Relaxed surfaces of InIrO4 (P21/c)

Miller indices refer to the conventional cell with roughly a = 5.7 Å, b = 4.7 Å, c = 5.6 Å, beta = 108.4°. A slab's termination, or an adsorbate's site, needn't be the most stable one. Unless it was free, the lattice is the bulk crystal's, which may come from another functional.

A (11-1) slab with C added as an adsorbate (1 C, 12 In, 12 Ir and 48 O atoms, net moment 1.2 μB), relaxed in RPBE with the first 46 atoms held:
73
Lattice="7.3892 0 0 -1.7502 12.0663 0 0 0 23.7846" pbc="T T F"
O 5.225 3.156 5.954
O 0.656 9.189 5.954
O 6.164 5.86 6.084
O 1.594 11.893 6.084
O 6.153 0.316 6.939
O 1.583 6.349 6.939
O 2.393 2.527 7.083
O 5.213 8.56 7.083
In 4.296 1.446 7.204
O 0.169 3.683 7.196
Ir 5.69 4.438 7.212
O 3.84 5.213 7.221
In -0.274 7.48 7.204
O 2.989 9.716 7.196
Ir 1.12 10.471 7.212
O -0.73 11.246 7.221
In 0.562 1.414 7.315
In 3.382 7.447 7.315
Ir 1.999 4.45 7.388
Ir 4.819 10.484 7.388
O 5.113 2.998 8.489
O 0.543 9.031 8.489
O 6.304 5.785 8.684
O 1.734 11.818 8.684
O 2.013 4.578 9.273
O 4.833 10.611 9.273
O 0.323 1.379 9.424
O 3.143 7.412 9.424
O 3.047 1.824 10.468
O 5.866 7.857 10.468
O 5.347 0.625 10.638
In 1.199 2.893 10.642
In 4.893 2.893 10.642
O 4.44 5.161 10.647
Ir 2.608 5.91 10.642
Ir 6.303 5.91 10.642
O 0.777 6.658 10.638
In 0.324 8.926 10.642
In 4.018 8.926 10.642
O -0.13 11.195 10.647
Ir 1.733 11.943 10.642
Ir 5.428 11.943 10.642
O 6.74 3.962 10.817
O 2.17 9.996 10.817
O 2.074 4.407 11.861
O 4.894 10.44 11.861
O 0.303 1.152 11.946
O 3.192 7.25 12.01
O 3.502 0.002 12.612
O 6.299 6.045 12.602
O 4.634 2.794 12.819
O 0.107 8.82 12.8
Ir 3.209 7.379 13.891
In 1.845 4.343 13.962
In 4.623 10.466 13.965
O 5.938 0.569 14.147
Ir 4.088 1.364 14.123
O 2.222 2.137 14.102
In 5.508 4.338 14.078
O 1.373 6.606 14.069
Ir -0.482 7.392 14.085
O 5.035 8.155 14.079
In 0.891 10.406 14.073
O -0.001 3.335 14.167
O 2.802 9.303 14.183
O 3.638 5.48 14.318
O -0.949 11.427 14.405
Ir 0.389 1.362 14.557
O 6.405 5.997 15.214
O 1.82 12.023 15.229
O -0.002 8.644 15.344
O 4.581 2.625 15.369
C 0.364 1.44 16.248

A (11-1) slab with C added as an adsorbate (1 C, 12 In, 12 Ir and 48 O atoms, net moment 1.2 μB), relaxed in RPBE with the first 46 atoms held:
73
Lattice="7.3892 0 0 -1.7502 12.0663 0 0 0 23.7846" pbc="T T F"
O 5.225 3.156 5.954
O 0.656 9.189 5.954
O 6.164 5.86 6.084
O 1.594 11.893 6.084
O 6.153 0.316 6.939
O 1.583 6.349 6.939
O 2.393 2.527 7.083
O 5.213 8.56 7.083
In 4.296 1.446 7.204
O 0.169 3.683 7.196
Ir 5.69 4.438 7.212
O 3.84 5.213 7.221
In -0.274 7.48 7.204
O 2.989 9.716 7.196
Ir 1.12 10.471 7.212
O -0.73 11.246 7.221
In 0.562 1.414 7.315
In 3.382 7.447 7.315
Ir 1.999 4.45 7.388
Ir 4.819 10.484 7.388
O 5.113 2.998 8.489
O 0.543 9.031 8.489
O 6.304 5.785 8.684
O 1.734 11.818 8.684
O 2.013 4.578 9.273
O 4.833 10.611 9.273
O 0.323 1.379 9.424
O 3.143 7.412 9.424
O 3.047 1.824 10.468
O 5.866 7.857 10.468
O 5.347 0.625 10.638
In 1.199 2.893 10.642
In 4.893 2.893 10.642
O 4.44 5.161 10.647
Ir 2.608 5.91 10.642
Ir 6.303 5.91 10.642
O 0.777 6.658 10.638
In 0.324 8.926 10.642
In 4.018 8.926 10.642
O -0.13 11.195 10.647
Ir 1.733 11.943 10.642
Ir 5.428 11.943 10.642
O 6.74 3.962 10.817
O 2.17 9.996 10.817
O 2.074 4.407 11.861
O 4.894 10.44 11.861
O 0.378 1.21 12.019
O 3.193 7.253 12.007
O 3.505 0.022 12.616
O 6.243 5.904 12.637
O 4.653 2.768 12.773
O 0.066 8.924 12.951
Ir 0.403 1.361 13.916
Ir -0.477 7.368 13.932
Ir 3.219 7.393 13.901
In 5.457 4.266 14.035
In 1.884 4.373 13.961
O 5.05 8.171 14.047
In 4.641 10.431 13.955
In 1.006 10.565 13.969
O 5.953 0.602 14.085
Ir 4.108 1.376 14.086
O 2.237 2.119 14.1
O 1.378 6.61 14.058
O 0.013 3.316 14.216
O 2.784 9.312 14.26
O -0.924 11.487 14.343
O 3.683 5.497 14.365
O 4.562 2.688 15.347
O 1.895 12.031 15.264
O 6.449 5.871 15.617
C -0.629 7.063 15.946
O -0.459 7.776 16.894

A (11-1) slab (12 In, 12 Ir and 48 O atoms, net moment 0.6 μB), relaxed in RPBE with the first 46 atoms held:
72
Lattice="7.3892 0 0 -1.7502 12.0663 0 0 0 23.7846" pbc="T T F"
O 5.225 3.156 5.954
O 0.656 9.189 5.954
O 6.164 5.86 6.084
O 1.594 11.893 6.084
O 6.153 0.316 6.939
O 1.583 6.349 6.939
O 2.393 2.527 7.083
O 5.213 8.56 7.083
In 4.296 1.446 7.204
O 0.169 3.683 7.196
Ir 5.69 4.438 7.212
O 3.84 5.213 7.221
In -0.274 7.48 7.204
O 2.989 9.716 7.196
Ir 1.12 10.471 7.212
O -0.73 11.246 7.221
In 0.562 1.414 7.315
In 3.382 7.447 7.315
Ir 1.999 4.45 7.388
Ir 4.819 10.484 7.388
O 5.113 2.998 8.489
O 0.543 9.031 8.489
O 6.304 5.785 8.684
O 1.734 11.818 8.684
O 2.013 4.578 9.273
O 4.833 10.611 9.273
O 0.323 1.379 9.424
O 3.143 7.412 9.424
O 3.047 1.824 10.468
O 5.866 7.857 10.468
O 5.347 0.625 10.638
In 1.199 2.893 10.642
In 4.893 2.893 10.642
O 4.44 5.161 10.647
Ir 2.608 5.91 10.642
Ir 6.303 5.91 10.642
O 0.777 6.658 10.638
In 0.324 8.926 10.642
In 4.018 8.926 10.642
O -0.13 11.195 10.647
Ir 1.733 11.943 10.642
Ir 5.428 11.943 10.642
O 6.74 3.962 10.817
O 2.17 9.996 10.817
O 2.074 4.407 11.861
O 4.894 10.44 11.861
O 0.379 1.216 12.013
O 3.197 7.245 12.013
O 3.486 0 12.605
O 6.305 6.035 12.602
O 4.672 2.785 12.798
O 0.11 8.817 12.798
Ir 0.399 1.334 13.901
Ir 3.217 7.37 13.897
In 1.835 4.373 13.969
In 4.653 10.406 13.968
O 5.95 0.574 14.074
Ir 4.097 1.348 14.08
O 2.226 2.1 14.093
In 5.494 4.341 14.071
O 1.378 6.607 14.076
Ir -0.474 7.382 14.079
O 5.046 8.136 14.086
In 0.922 10.377 14.071
O 0.005 3.268 14.187
O 2.822 9.294 14.209
O 3.635 5.468 14.339
O -0.936 11.499 14.345
O 6.437 5.961 15.204
O 1.872 11.993 15.206
O 4.56 2.633 15.334
O -0.014 8.667 15.332

A (11-1) slab with OH added as an adsorbate (1 H, 12 In, 12 Ir and 49 O atoms, net moment 0.6 μB), relaxed in RPBE with the first 46 atoms held:
74
Lattice="7.3892 0 0 -1.7502 12.0663 0 0 0 23.7846" pbc="T T F"
O 5.225 3.156 5.954
O 0.656 9.189 5.954
O 6.164 5.86 6.084
O 1.594 11.893 6.084
O 6.153 0.316 6.939
O 1.583 6.349 6.939
O 2.393 2.527 7.083
O 5.213 8.56 7.083
In 4.296 1.446 7.204
O 0.169 3.683 7.196
Ir 5.69 4.438 7.212
O 3.84 5.213 7.221
In -0.274 7.48 7.204
O 2.989 9.716 7.196
Ir 1.12 10.471 7.212
O -0.73 11.246 7.221
In 0.562 1.414 7.315
In 3.382 7.447 7.315
Ir 1.999 4.45 7.388
Ir 4.819 10.484 7.388
O 5.113 2.998 8.489
O 0.543 9.031 8.489
O 6.304 5.785 8.684
O 1.734 11.818 8.684
O 2.013 4.578 9.273
O 4.833 10.611 9.273
O 0.323 1.379 9.424
O 3.143 7.412 9.424
O 3.047 1.824 10.468
O 5.866 7.857 10.468
O 5.347 0.625 10.638
In 1.199 2.893 10.642
In 4.893 2.893 10.642
O 4.44 5.161 10.647
Ir 2.608 5.91 10.642
Ir 6.303 5.91 10.642
O 0.777 6.658 10.638
In 0.324 8.926 10.642
In 4.018 8.926 10.642
O -0.13 11.195 10.647
Ir 1.733 11.943 10.642
Ir 5.428 11.943 10.642
O 6.74 3.962 10.817
O 2.17 9.996 10.817
O 2.074 4.407 11.861
O 4.894 10.44 11.861
O 0.368 1.189 12.044
O 3.188 7.244 12.013
O 6.297 6.041 12.595
O 1.732 12.053 12.6
O 4.642 2.766 12.792
O 0.106 8.793 12.798
O -0.012 3.291 13.906
Ir 3.203 7.343 13.897
Ir 0.367 1.312 14.019
O 2.221 2.1 14.025
In 1.824 4.344 13.959
In 4.617 10.387 13.952
O 5.914 0.535 14.072
Ir 4.063 1.339 14.068
In 5.491 4.305 14.081
O 1.369 6.583 14.081
Ir -0.486 7.361 14.08
O 5.031 8.116 14.087
In 0.899 10.362 14.073
O 2.799 9.272 14.204
O 3.629 5.443 14.33
O -0.965 11.439 14.272
O 6.424 5.94 15.201
O 1.823 11.992 15.2
O 4.56 2.606 15.328
O -0.026 8.64 15.334
O 0.375 1.57 15.94
H 7.12 0.966 16.354

A (11-1) slab with N added as an adsorbate (12 In, 12 Ir, 1 N and 48 O atoms, net moment 0.9 μB), relaxed in RPBE with the first 46 atoms held:
73
Lattice="7.3892 0 0 -1.7502 12.0663 0 0 0 23.7846" pbc="T T F"
O 5.225 3.156 5.954
O 0.656 9.189 5.954
O 6.164 5.86 6.084
O 1.594 11.893 6.084
O 6.153 0.316 6.939
O 1.583 6.349 6.939
O 2.393 2.527 7.083
O 5.213 8.56 7.083
In 4.296 1.446 7.204
O 0.169 3.683 7.196
Ir 5.69 4.438 7.212
O 3.84 5.213 7.221
In -0.274 7.48 7.204
O 2.989 9.716 7.196
Ir 1.12 10.471 7.212
O -0.73 11.246 7.221
In 0.562 1.414 7.315
In 3.382 7.447 7.315
Ir 1.999 4.45 7.388
Ir 4.819 10.484 7.388
O 5.113 2.998 8.489
O 0.543 9.031 8.489
O 6.304 5.785 8.684
O 1.734 11.818 8.684
O 2.013 4.578 9.273
O 4.833 10.611 9.273
O 0.323 1.379 9.424
O 3.143 7.412 9.424
O 3.047 1.824 10.468
O 5.866 7.857 10.468
O 5.347 0.625 10.638
In 1.199 2.893 10.642
In 4.893 2.893 10.642
O 4.44 5.161 10.647
Ir 2.608 5.91 10.642
Ir 6.303 5.91 10.642
O 0.777 6.658 10.638
In 0.324 8.926 10.642
In 4.018 8.926 10.642
O -0.13 11.195 10.647
Ir 1.733 11.943 10.642
Ir 5.428 11.943 10.642
O 6.74 3.962 10.817
O 2.17 9.996 10.817
O 2.074 4.407 11.861
O 4.894 10.44 11.861
O 0.314 1.171 11.993
O 3.191 7.246 12.014
O 3.506 -0.001 12.609
O 6.294 6.034 12.603
O 4.613 2.786 12.804
O 0.097 8.823 12.801
In 1.803 4.376 13.934
Ir 3.204 7.367 13.902
In 4.639 10.411 13.939
O -0.03 3.26 14.05
O 5.951 0.564 14.101
Ir 4.072 1.346 14.078
O 2.173 2.111 14.052
In 5.455 4.342 14.075
O 1.363 6.606 14.068
Ir -0.489 7.378 14.077
O 5.034 8.133 14.091
In 0.922 10.37 14.075
O 2.819 9.302 14.205
O 3.605 5.46 14.347
O -0.943 11.484 14.28
Ir 0.372 1.349 14.453
O 6.431 5.945 15.199
O 1.814 12.012 15.219
O 4.553 2.622 15.341
O -0.026 8.664 15.332
N 0.338 1.429 16.108

A (11-1) slab with N added as an adsorbate (12 In, 12 Ir, 1 N and 48 O atoms, net moment 1 μB), relaxed in RPBE with the first 46 atoms held:
73
Lattice="7.3892 0 0 -1.7502 12.0663 0 0 0 23.7846" pbc="T T F"
O 5.225 3.156 5.954
O 0.656 9.189 5.954
O 6.164 5.86 6.084
O 1.594 11.893 6.084
O 6.153 0.316 6.939
O 1.583 6.349 6.939
O 2.393 2.527 7.083
O 5.213 8.56 7.083
In 4.296 1.446 7.204
O 0.169 3.683 7.196
Ir 5.69 4.438 7.212
O 3.84 5.213 7.221
In -0.274 7.48 7.204
O 2.989 9.716 7.196
Ir 1.12 10.471 7.212
O -0.73 11.246 7.221
In 0.562 1.414 7.315
In 3.382 7.447 7.315
Ir 1.999 4.45 7.388
Ir 4.819 10.484 7.388
O 5.113 2.998 8.489
O 0.543 9.031 8.489
O 6.304 5.785 8.684
O 1.734 11.818 8.684
O 2.013 4.578 9.273
O 4.833 10.611 9.273
O 0.323 1.379 9.424
O 3.143 7.412 9.424
O 3.047 1.824 10.468
O 5.866 7.857 10.468
O 5.347 0.625 10.638
In 1.199 2.893 10.642
In 4.893 2.893 10.642
O 4.44 5.161 10.647
Ir 2.608 5.91 10.642
Ir 6.303 5.91 10.642
O 0.777 6.658 10.638
In 0.324 8.926 10.642
In 4.018 8.926 10.642
O -0.13 11.195 10.647
Ir 1.733 11.943 10.642
Ir 5.428 11.943 10.642
O 6.74 3.962 10.817
O 2.17 9.996 10.817
O 2.074 4.407 11.861
O 4.894 10.44 11.861
O 0.407 1.183 12.02
O 3.191 7.248 12.009
O 3.518 0.023 12.594
O 6.284 6.068 12.688
O 4.7 2.765 12.831
O 0.013 8.855 12.869
In 1.014 10.463 13.787
Ir 0.439 1.244 13.907
Ir 3.203 7.302 13.895
In 1.772 4.336 13.98
O 1.366 6.511 13.956
In 4.661 10.336 13.957
O 5.983 0.504 14.09
Ir 4.132 1.322 14.104
O 2.262 2.05 14.112
Ir -0.484 7.268 14.127
O 0.01 3.13 14.171
In 5.481 4.281 14.151
O 5.008 8.059 14.214
O 2.788 9.248 14.194
O 3.597 5.417 14.378
O -0.89 11.391 14.365
O 6.56 5.666 15.249
O 1.898 11.924 15.179
O 4.589 2.563 15.396
N -0.133 8.079 15.675
O -0.021 8.349 16.801

A (11-1) slab with CO added as an adsorbate (1 C, 12 In, 12 Ir and 49 O atoms, net moment 0.6 μB), relaxed in RPBE with the first 46 atoms held:
74
Lattice="7.3892 0 0 -1.7502 12.0663 0 0 0 23.7846" pbc="T T F"
O 5.225 3.156 5.954
O 0.656 9.189 5.954
O 6.164 5.86 6.084
O 1.594 11.893 6.084
O 6.153 0.316 6.939
O 1.583 6.349 6.939
O 2.393 2.527 7.083
O 5.213 8.56 7.083
In 4.296 1.446 7.204
O 0.169 3.683 7.196
Ir 5.69 4.438 7.212
O 3.84 5.213 7.221
In -0.274 7.48 7.204
O 2.989 9.716 7.196
Ir 1.12 10.471 7.212
O -0.73 11.246 7.221
In 0.562 1.414 7.315
In 3.382 7.447 7.315
Ir 1.999 4.45 7.388
Ir 4.819 10.484 7.388
O 5.113 2.998 8.489
O 0.543 9.031 8.489
O 6.304 5.785 8.684
O 1.734 11.818 8.684
O 2.013 4.578 9.273
O 4.833 10.611 9.273
O 0.323 1.379 9.424
O 3.143 7.412 9.424
O 3.047 1.824 10.468
O 5.866 7.857 10.468
O 5.347 0.625 10.638
In 1.199 2.893 10.642
In 4.893 2.893 10.642
O 4.44 5.161 10.647
Ir 2.608 5.91 10.642
Ir 6.303 5.91 10.642
O 0.777 6.658 10.638
In 0.324 8.926 10.642
In 4.018 8.926 10.642
O -0.13 11.195 10.647
Ir 1.733 11.943 10.642
Ir 5.428 11.943 10.642
O 6.74 3.962 10.817
O 2.17 9.996 10.817
O 2.074 4.407 11.861
O 4.894 10.44 11.861
O 0.346 1.198 12.018
O 3.186 7.244 12.012
O 6.292 6.043 12.596
O 1.724 12.057 12.597
O 4.642 2.77 12.792
O 0.107 8.784 12.797
Ir 3.198 7.349 13.895
O 2.241 2.123 14.038
O -0.01 3.344 14
In 1.827 4.351 13.952
In 4.606 10.389 13.957
O 5.881 0.517 14.053
Ir 0.358 1.309 14.117
Ir 4.067 1.341 14.071
In 5.493 4.318 14.063
O 1.365 6.586 14.079
Ir -0.49 7.366 14.084
O 5.024 8.121 14.085
In 0.879 10.369 14.071
O 2.783 9.275 14.202
O 3.631 5.452 14.328
O -0.978 11.369 14.326
O 6.404 5.96 15.21
O 1.783 12.014 15.203
O 4.592 2.593 15.331
O -0.02 8.625 15.345
C 0.354 1.448 15.973
O 0.346 1.518 17.124

A (11-1) slab with CO added as an adsorbate (1 C, 12 In, 12 Ir and 49 O atoms, net moment 1.8 μB), relaxed in RPBE with the first 46 atoms held:
74
Lattice="7.3892 0 0 -1.7502 12.0663 0 0 0 23.7846" pbc="T T F"
O 5.225 3.156 5.954
O 0.656 9.189 5.954
O 6.164 5.86 6.084
O 1.594 11.893 6.084
O 6.153 0.316 6.939
O 1.583 6.349 6.939
O 2.393 2.527 7.083
O 5.213 8.56 7.083
In 4.296 1.446 7.204
O 0.169 3.683 7.196
Ir 5.69 4.438 7.212
O 3.84 5.213 7.221
In -0.274 7.48 7.204
O 2.989 9.716 7.196
Ir 1.12 10.471 7.212
O -0.73 11.246 7.221
In 0.562 1.414 7.315
In 3.382 7.447 7.315
Ir 1.999 4.45 7.388
Ir 4.819 10.484 7.388
O 5.113 2.998 8.489
O 0.543 9.031 8.489
O 6.304 5.785 8.684
O 1.734 11.818 8.684
O 2.013 4.578 9.273
O 4.833 10.611 9.273
O 0.323 1.379 9.424
O 3.143 7.412 9.424
O 3.047 1.824 10.468
O 5.866 7.857 10.468
O 5.347 0.625 10.638
In 1.199 2.893 10.642
In 4.893 2.893 10.642
O 4.44 5.161 10.647
Ir 2.608 5.91 10.642
Ir 6.303 5.91 10.642
O 0.777 6.658 10.638
In 0.324 8.926 10.642
In 4.018 8.926 10.642
O -0.13 11.195 10.647
Ir 1.733 11.943 10.642
Ir 5.428 11.943 10.642
O 6.74 3.962 10.817
O 2.17 9.996 10.817
O 2.074 4.407 11.861
O 4.894 10.44 11.861
O 0.391 1.206 12.017
O 3.195 7.25 12.023
O 6.324 6.052 12.605
O 1.731 12.033 12.598
O 0.105 8.814 12.806
O 4.665 2.843 12.867
Ir 0.391 1.326 13.916
In 5.565 4.447 13.897
Ir 3.22 7.368 13.916
O 5.918 0.559 14.048
Ir 4.074 1.276 14.02
In 1.851 4.357 13.968
In 4.681 10.387 13.965
O 2.248 2.051 14.075
O 1.389 6.607 14.095
Ir -0.458 7.393 14.093
O 5.051 8.136 14.104
In 0.906 10.332 14.118
O -0.002 3.252 14.244
O 2.824 9.327 14.208
O 3.658 5.443 14.332
O -0.915 11.491 14.37
O 6.446 5.955 15.203
O -0.006 8.675 15.364
O 1.882 12.007 15.477
O 4.34 1.998 15.91
C 3.925 0.859 16.51
O 3.819 0.624 17.684
